Relaxed structures from a DFT study of the Σ33 (714)[11-2] symmetric tilt grain boundary in fcc Rh

They can include metastable forms and reference structures, such as a clean host or a free molecule. Learned potentials proposed many of the starting structures, and made any amorphous part.

The cleaved cell (Rh98, net moment 4.3 μB), relaxed in r2SCAN under constraints:
98
Lattice="4.6548 0 0 0 12.6052 0 0 0 36.6059" pbc="T T F"
Rh 2.689 2.325 6.865
Rh 1.919 6.882 7.037
Rh 0.358 3.406 7.457
Rh 4.24 8.001 7.658
Rh 3.483 0.057 7.941
Rh 2.697 4.597 8.087
Rh 1.913 9.153 8.309
Rh 1.139 1.107 8.509
Rh 0.347 5.714 8.744
Rh 4.239 10.336 8.933
Rh 3.493 2.305 9.292
Rh 2.694 6.848 9.481
Rh 1.913 11.44 9.622
Rh 1.163 3.438 9.972
Rh 0.378 8.013 10.144
Rh 4.278 12.594 10.413
Rh 3.488 4.578 10.674
Rh 2.712 9.176 10.843
Rh 1.946 1.138 11.102
Rh 1.15 5.704 11.34
Rh 0.377 10.313 11.508
Rh 4.257 2.29 11.851
Rh 3.49 6.879 12.018
Rh 2.708 11.464 12.245
Rh 1.912 3.411 12.528
Rh 1.147 8.015 12.665
Rh 0.374 0.014 12.956
Rh 4.252 4.567 13.247
Rh 3.489 9.164 13.405
Rh 2.697 1.14 13.694
Rh 1.918 5.718 13.861
Rh 1.126 10.327 14.018
Rh 0.375 2.286 14.456
Rh 4.276 6.859 14.612
Rh 3.52 11.496 14.817
Rh 2.677 3.413 15.097
Rh 1.903 8.008 15.175
Rh 1.147 0.033 15.609
Rh 0.401 4.558 15.864
Rh 4.329 9.189 16.016
Rh 3.479 1.121 16.286
Rh 2.697 5.71 16.339
Rh 1.975 10.308 16.409
Rh 1.186 2.032 17.523
Rh 0.364 6.767 17.541
Rh 3.465 3.426 17.579
Rh 2.69 8.003 17.578
Rh 4.296 11.461 17.578
Rh 2.007 10.308 18.746
Rh 2.733 5.715 18.814
Rh 3.503 1.134 18.859
Rh 4.353 9.187 19.13
Rh 0.427 4.567 19.282
Rh 1.171 0.049 19.526
Rh 1.929 8.015 19.983
Rh 2.7 3.423 20.059
Rh 3.547 11.509 20.325
Rh 4.305 6.867 20.543
Rh 0.402 2.296 20.696
Rh 1.15 10.335 21.13
Rh 1.943 5.726 21.29
Rh 2.721 1.148 21.452
Rh 3.515 9.172 21.746
Rh 4.278 4.575 21.904
Rh 0.398 0.022 22.189
Rh 1.173 8.027 22.489
Rh 1.939 3.42 22.625
Rh 2.733 11.472 22.901
Rh 3.514 6.888 23.134
Rh 4.281 2.299 23.297
Rh 0.389 10.321 23.639
Rh 1.166 5.721 23.829
Rh 1.957 1.155 24.055
Rh 2.731 9.174 24.317
Rh 3.515 4.592 24.507
Rh 4.299 0.013 24.759
Rh 0.404 8.028 25.031
Rh 1.192 3.44 25.201
Rh 1.975 11.465 25.462
Rh 2.743 6.879 25.682
Rh 3.532 2.297 25.882
Rh 4.3 10.311 26.17
Rh 0.418 5.727 26.381
Rh 1.204 1.158 26.607
Rh 1.964 9.161 26.874
Rh 2.736 4.576 27.063
Rh 3.521 0.015 27.3
Rh 4.257 8.022 27.62
Rh 0.384 3.43 27.801
Rh 1.159 11.456 28.074
Rh 1.948 6.889 28.283
Rh 2.74 2.317 28.493
Rh 3.503 10.334 28.703
Rh 4.266 5.71 28.887
Rh 0.405 1.14 29.114
Rh 1.175 9.192 29.318
Rh 1.945 4.605 29.504
Rh 2.731 0.038 29.741
